Relaxed structures: LiGeBiTe3

One point defect at a time was put into LiGeBiTe3: Li vacancy; Te-on-Bi antisite. The perfect cell has 24 atoms. Its lattice was held, and the atoms relaxed.

LiGeBiTe3 (P3m1), relaxed in r2SCAN (VASP):
{"group": "P3m1", "cell": {"a": 4.32, "c": 10.788}, "sites": [["Bi", "1b", "1/3", "2/3", 0.334], ["Ge", "1c", "2/3", "1/3", 0.6921], ["Li", "1a", 0, 0, 0.0056], ["Te", "1a", 0, 0, 0.5071], ["Te", "1b", "1/3", "2/3", 0.8284], ["Te", "1c", "2/3", "1/3", 0.1538]]}

A neutral Li vacancy in LiGeBiTe3 (P3m1), 24-atom cell, relaxed in r2SCAN (VASP):
{"group": "P3m1", "cell": {"a": 8.64, "c": 10.788}, "sites": [["Bi", "1c", "2/3", "1/3", 0.3135], ["Bi", "3d", 0.1675, 0.3351, 0.3372], ["Ge", "1b", "1/3", "2/3", 0.6885], ["Ge", "3d", 0.3322, 0.1661, 0.6942], ["Li", "3d", 0.0007, 0.5003, 0.0109], ["Te", "1a", 0, 0, 0.5099], ["Te", "1b", "1/3", "2/3", 0.1554], ["Te", "1c", "2/3", "1/3", 0.8292], ["Te", "3d", 0.1695, 0.339, 0.8273], ["Te", "3d", 0.3316, 0.1658, 0.1524], ["Te", "3d", 0.5002, 0.0004, 0.5082]]}

A neutral Li vacancy in LiGeBiTe3 (P3m1), 24-atom cell, relaxed in PBEsol (GPAW):
{"group": "P3m1", "cell": {"a": 8.525, "c": 10.529}, "sites": [["Bi", "1c", "2/3", "1/3", 0.318], ["Bi", "3d", 0.167, 0.334, 0.3364], ["Ge", "1b", "1/3", "2/3", 0.6907], ["Ge", "3d", 0.3327, 0.1663, 0.6914], ["Li", "3d", 0.0002, 0.5001, 0.9997], ["Te", "1a", 0, 0, 0.5177], ["Te", "1b", "1/3", "2/3", 0.1536], ["Te", "1c", "2/3", "1/3", 0.8332], ["Te", "3d", 0.1686, 0.3372, 0.8324], ["Te", "3d", 0.3291, 0.1646, 0.1499], ["Te", "3d", 0.501, 0.0021, 0.5148]]}

A neutral Te-on-Bi antisite in LiGeBiTe3 (P3m1), 24-atom cell, relaxed in r2SCAN (VASP):
{"group": "P3m1", "cell": {"a": 8.64, "c": 10.788}, "sites": [["Bi", "3d", 0.0005, 0.5002, 0.3351], ["Ge", "1c", "2/3", "1/3", 0.6798], ["Ge", "3d", 0.1669, 0.3337, 0.6945], ["Li", "1b", "1/3", "2/3", 0.9905], ["Li", "3d", 0.3351, 0.1676, 0.0064], ["Te", "1a", 0, 0, 0.3346], ["Te", "1a", 0, 0, 0.831], ["Te", "1b", "1/3", "2/3", 0.5084], ["Te", "1c", "2/3", "1/3", 0.1546], ["Te", "3d", 0.1677, 0.3354, 0.1553], ["Te", "3d", 0.3341, 0.1671, 0.5091], ["Te", "3d", 0.5007, 0.0014, 0.8279]]}

A neutral Te-on-Bi antisite in LiGeBiTe3 (P3m1), 24-atom cell, relaxed in PBEsol (GPAW):
{"group": "P3m1", "cell": {"a": 8.525, "c": 10.529}, "sites": [["Bi", "3d", 0.0004, 0.5002, 0.3357], ["Ge", "1c", "2/3", "1/3", 0.6818], ["Ge", "3d", 0.1667, 0.3334, 0.6912], ["Li", "1b", "1/3", "2/3", 0.9867], ["Li", "3d", 0.3341, 0.167, 0.9971], ["Te", "1a", 0, 0, 0.3354], ["Te", "1a", 0, 0, 0.8339], ["Te", "1b", "1/3", "2/3", 0.5162], ["Te", "1c", "2/3", "1/3", 0.1533], ["Te", "3d", 0.1672, 0.3345, 0.1541], ["Te", "3d", 0.3323, 0.1662, 0.5153], ["Te", "3d", 0.501, 0.0019, 0.832]]}
